Relaxed structures from a DFT study of NO adsorbed on Rh(111)

They can include metastable forms and reference structures, such as a clean host or a free molecule. Learned potentials proposed many of the starting structures, and made any amorphous part.

A slab (NORh64), relaxed in rev-vdW-DF2 with the first 32 atoms held:
66
Lattice="10.7803 0 0 -5.3901 9.336 0 0 0 22.5" pbc="T T F"
Rh 0 1.556 6
Rh 2.695 1.556 6
Rh 5.39 1.556 6
Rh 8.085 1.556 6
Rh -1.347 3.89 6
Rh 1.347 3.89 6
Rh 4.043 3.89 6
Rh 6.738 3.89 6
Rh -2.695 6.224 6
Rh 0 6.224 6
Rh 2.695 6.224 6
Rh 5.39 6.224 6
Rh -4.043 8.558 6
Rh -1.348 8.558 6
Rh 1.348 8.558 6
Rh 4.043 8.558 6
Rh 1.347 0.778 8.2
Rh 4.043 0.778 8.2
Rh 6.738 0.778 8.2
Rh 9.433 0.778 8.2
Rh 0 3.112 8.2
Rh 2.695 3.112 8.2
Rh 5.39 3.112 8.2
Rh 8.085 3.112 8.2
Rh -1.347 5.446 8.2
Rh 1.347 5.446 8.2
Rh 4.043 5.446 8.2
Rh 6.738 5.446 8.2
Rh -2.695 7.78 8.2
Rh 0 7.78 8.2
Rh 2.695 7.78 8.2
Rh 5.39 7.78 8.2
Rh -0.001 0.003 10.364
Rh 2.7 0.008 10.371
Rh 5.383 0.009 10.366
Rh 8.08 0.004 10.362
Rh 1.353 2.338 10.367
Rh 4.038 2.337 10.362
Rh 6.727 2.337 10.366
Rh 9.429 2.337 10.367
Rh 0.001 4.668 10.359
Rh 2.695 4.662 10.367
Rh 5.387 4.661 10.371
Rh 8.08 4.669 10.36
Rh -1.35 7.007 10.36
Rh 1.344 7.005 10.367
Rh 4.04 7.003 10.364
Rh 6.732 7.006 10.364
Rh -0.003 1.555 12.532
Rh 8.082 1.558 12.534
Rh -1.353 3.893 12.527
Rh 1.299 3.92 12.525
Rh 6.774 3.915 12.524
Rh -2.701 6.229 12.526
Rh -0.004 6.23 12.527
Rh 2.696 6.229 12.532
Rh 5.382 6.231 12.532
Rh -1.35 8.516 12.524
Rh -4.051 8.564 12.532
Rh 1.346 8.562 12.534
Rh 4.037 8.563 12.529
Rh 2.661 1.546 12.621
Rh 5.422 1.539 12.622
Rh 4.036 3.927 12.621
N 4.044 2.335 13.868
O 4.04 2.338 15.077

A slab (NORh64), relaxed in rev-vdW-DF2 with the first 32 atoms held:
66
Lattice="10.7803 0 0 -5.3901 9.336 0 0 0 22.5" pbc="T T F"
Rh 0 1.556 6
Rh 2.695 1.556 6
Rh 5.39 1.556 6
Rh 8.085 1.556 6
Rh -1.347 3.89 6
Rh 1.347 3.89 6
Rh 4.043 3.89 6
Rh 6.738 3.89 6
Rh -2.695 6.224 6
Rh 0 6.224 6
Rh 2.695 6.224 6
Rh 5.39 6.224 6
Rh -4.043 8.558 6
Rh -1.348 8.558 6
Rh 1.348 8.558 6
Rh 4.043 8.558 6
Rh 1.347 0.778 8.2
Rh 4.043 0.778 8.2
Rh 6.738 0.778 8.2
Rh 9.433 0.778 8.2
Rh 0 3.112 8.2
Rh 2.695 3.112 8.2
Rh 5.39 3.112 8.2
Rh 8.085 3.112 8.2
Rh -1.347 5.446 8.2
Rh 1.347 5.446 8.2
Rh 4.043 5.446 8.2
Rh 6.738 5.446 8.2
Rh -2.695 7.78 8.2
Rh 0 7.78 8.2
Rh 2.695 7.78 8.2
Rh 5.39 7.78 8.2
Rh 2.695 0.005 10.365
Rh 5.386 0.006 10.366
Rh 8.075 0.005 10.364
Rh 10.774 0.004 10.358
Rh 1.346 2.338 10.363
Rh 4.043 2.34 10.373
Rh 6.729 2.339 10.368
Rh 9.424 2.34 10.364
Rh -0.005 4.673 10.366
Rh 2.692 4.67 10.362
Rh 5.385 4.665 10.372
Rh 8.078 4.669 10.365
Rh -1.349 7.003 10.365
Rh 1.341 7.003 10.366
Rh 4.038 7.001 10.363
Rh 6.733 7 10.365
Rh 2.644 1.54 12.532
Rh 8.12 1.536 12.535
Rh -0.007 1.562 12.526
Rh -1.363 3.893 12.528
Rh 1.347 3.893 12.528
Rh -2.706 6.223 12.527
Rh -0.006 6.228 12.533
Rh 2.692 6.224 12.528
Rh 5.379 6.276 12.532
Rh -4.044 8.559 12.527
Rh -1.352 8.568 12.527
Rh 1.337 8.57 12.528
Rh 4.033 8.561 12.526
Rh 5.386 1.539 12.629
Rh 4.01 3.909 12.644
Rh 6.751 3.903 12.629
N 5.383 3.118 13.907
O 5.387 3.117 15.115

A slab (NORh64), relaxed in rev-vdW-DF2 with the first 32 atoms held:
66
Lattice="10.7803 0 0 -5.3901 9.336 0 0 0 22.5" pbc="T T F"
Rh 0 1.556 6
Rh 2.695 1.556 6
Rh 5.39 1.556 6
Rh 8.085 1.556 6
Rh -1.347 3.89 6
Rh 1.347 3.89 6
Rh 4.043 3.89 6
Rh 6.738 3.89 6
Rh -2.695 6.224 6
Rh 0 6.224 6
Rh 2.695 6.224 6
Rh 5.39 6.224 6
Rh -4.043 8.558 6
Rh -1.348 8.558 6
Rh 1.348 8.558 6
Rh 4.043 8.558 6
Rh 1.347 0.778 8.2
Rh 4.043 0.778 8.2
Rh 6.738 0.778 8.2
Rh 9.433 0.778 8.2
Rh 0 3.112 8.2
Rh 2.695 3.112 8.2
Rh 5.39 3.112 8.2
Rh 8.085 3.112 8.2
Rh -1.347 5.446 8.2
Rh 1.347 5.446 8.2
Rh 4.043 5.446 8.2
Rh 6.738 5.446 8.2
Rh -2.695 7.78 8.2
Rh 0 7.78 8.2
Rh 2.695 7.78 8.2
Rh 5.39 7.78 8.2
Rh -0.004 0.007 10.365
Rh 2.692 0.003 10.361
Rh 8.079 0.002 10.366
Rh -1.348 2.336 10.365
Rh 1.342 2.337 10.365
Rh 4.04 2.334 10.363
Rh 6.734 2.333 10.365
Rh -2.694 4.675 10.365
Rh -0.003 4.675 10.366
Rh 2.687 4.674 10.364
Rh 5.385 4.673 10.358
Rh -4.042 7.007 10.363
Rh -1.347 7.009 10.372
Rh 1.34 7.008 10.368
Rh 4.035 7.009 10.364
Rh -0.005 9.334 10.372
Rh -0.004 1.561 12.534
Rh 2.694 1.558 12.528
Rh 5.381 1.61 12.533
Rh 8.076 1.557 12.527
Rh -1.351 3.901 12.527
Rh 1.34 3.903 12.529
Rh 4.035 3.895 12.526
Rh 6.738 3.893 12.527
Rh -2.743 6.21 12.533
Rh 2.732 6.206 12.535
Rh 5.385 6.232 12.526
Rh -4.043 8.563 12.528
Rh 4.03 8.562 12.528
Rh -0.001 6.21 12.629
Rh -1.379 8.58 12.644
Rh 1.362 8.571 12.629
N -0.009 7.788 13.907
O -0.01 7.788 15.115
